Relaxed surfaces of BaSr3O4 (Pm-3m)

Miller indices refer to the conventional cell with roughly a = 5.3 Å. A slab's termination, or an adsorbate's site, needn't be the most stable one. Unless it was free, the lattice is the bulk crystal's, which may come from another functional.

A (100) slab (3 Ba, 12 O and 9 Sr atoms), relaxed in r2SCAN with the first 8 atoms held:
24
Lattice="5.2717 0 0 0 5.2717 0 0 0 28.9792" pbc="T T F"
Ba 0 0 13.172
O 2.636 0 13.172
O 0 2.636 13.172
Sr 2.636 2.636 13.172
O 0 0 15.808
Sr 2.636 0 15.808
Sr 0 2.636 15.808
O 2.636 2.636 15.808
Ba 0 0 7.758
O 2.636 0 8.08
O 0 2.636 8.08
Sr 2.636 2.636 8.101
O 0 0 10.428
Sr 2.636 0 10.542
Sr 0 2.636 10.542
O 2.636 2.636 10.565
Sr 2.636 2.636 18.429
Ba 0 0 18.462
O 2.636 0 18.464
O 0 2.636 18.464
O 2.636 2.636 20.895
Sr 2.636 0 21.028
Sr 0 2.636 21.028
O 0 0 21.113

A (110) slab (3 Ba, 12 O and 9 Sr atoms), relaxed in r2SCAN:
24
Lattice="5.2717 0 0 0 7.4553 0 0 0 26.9829" pbc="T T F"
O 0 5.778 8.183
Sr 2.636 5.777 8.185
Ba 0 3.656 9.571
O 2.636 3.968 9.796
Sr 0 7.306 9.978
O 2.636 7.338 9.977
O 0 1.869 11.582
Sr 2.636 1.864 11.559
O 0 5.462 11.617
Sr 2.636 5.509 11.705
O 2.636 0.043 13.491
Sr 0 3.649 13.491
O 2.636 3.65 13.491
Ba 0 7.438 13.491
Sr 2.636 5.509 15.278
O 0 1.869 15.401
Sr 2.636 1.864 15.424
O 0 5.462 15.366
Sr 0 7.306 17.005
O 2.636 7.338 17.006
O 2.636 3.968 17.187
Ba 0 3.656 17.412
O 0 5.778 18.8
Sr 2.636 5.777 18.798

A (310) slab (7 Ba, 28 O and 21 Sr atoms), relaxed in r2SCAN with the first 20 atoms held:
56
Lattice="5.2717 0 0 0 16.6705 0 0 0 27.4694" pbc="T T F"
Sr 0 5.001 12.068
O 2.636 5.001 12.068
Ba 0 13.336 12.068
O 2.636 13.336 12.068
O 0 2.501 12.901
Sr 2.636 2.501 12.901
O 0 10.836 12.901
Sr 2.636 10.836 12.901
Sr 0 0 13.735
O 2.636 0 13.735
Ba 0 8.335 13.735
O 2.636 8.335 13.735
O 0 5.835 14.568
Sr 2.636 5.835 14.568
O 0 14.17 14.568
Sr 2.636 14.17 14.568
Ba 0 3.334 15.402
O 2.636 3.334 15.402
Sr 0 11.669 15.402
O 2.636 11.669 15.402
O 0 0.33 7.951
Sr 2.636 0.372 7.963
Ba 0 6.561 8.61
O 2.636 6.439 8.945
Sr 0 14.838 8.897
O 2.636 14.9 8.977
O 0 12.393 9.57
Sr 2.636 12.453 9.641
Sr 2.636 4.239 9.723
O 0 4.344 9.716
O 2.636 1.575 10.15
Ba 0 1.699 10.161
Sr 0 10.094 10.494
O 2.636 10.127 10.581
O 0 7.585 10.99
Sr 2.636 7.602 11.076
Sr 2.636 15.844 11.3
O 0 15.873 11.289
Sr 2.636 9.176 16.194
O 0 9.228 16.285
Sr 2.636 0.743 16.359
O 0 0.813 16.431
O 2.636 14.821 16.914
O 2.636 6.681 17.15
Sr 0 6.661 17.185
Ba 0 14.948 17.194
Sr 2.636 12.431 17.714
O 0 12.451 17.722
Sr 2.636 4.152 17.782
O 0 4.151 17.89
O 2.636 1.896 18.5
Sr 0 1.926 18.641
O 2.636 9.95 18.574
Ba 0 10.12 18.892
O 0 7.654 19.374
Sr 2.636 7.69 19.379

A (210) slab (5 Ba, 20 O and 15 Sr atoms), relaxed in r2SCAN with the first 16 atoms held:
40
Lattice="5.2717 0 0 0 11.7879 0 0 0 26.4091" pbc="T T F"
Ba 0 2.358 11.436
O 2.636 2.358 11.436
O 0 8.251 11.436
Sr 2.636 8.251 11.436
O 0 0 12.615
Sr 2.636 0 12.615
Sr 0 5.894 12.615
O 2.636 5.894 12.615
O 0 3.536 13.794
Sr 2.636 3.536 13.794
Ba 0 9.43 13.794
O 2.636 9.43 13.794
Sr 0 1.179 14.973
O 2.636 1.179 14.973
O 0 7.073 14.973
Sr 2.636 7.073 14.973
Sr 0 3.337 8.038
O 0 9.423 8.103
Sr 2.636 9.395 8.083
O 2.636 3.391 8.178
Ba 0 7.095 8.951
O 0 1.242 9.078
Sr 2.636 1.249 9.188
O 2.636 7.295 9.197
O 0 4.706 10.11
Sr 2.636 4.789 10.158
O 2.636 10.645 10.181
Sr 0 10.668 10.162
Sr 2.636 10.614 16.281
Ba 0 4.691 16.381
O 2.636 4.812 16.381
O 0 10.685 16.352
O 2.636 8.21 17.134
O 0 2.18 17.213
Sr 2.636 2.28 17.188
Sr 0 8.274 17.163
O 2.636 0.217 18.273
O 0 6.291 18.429
Sr 2.636 6.252 18.434
Ba 0 0.152 18.619
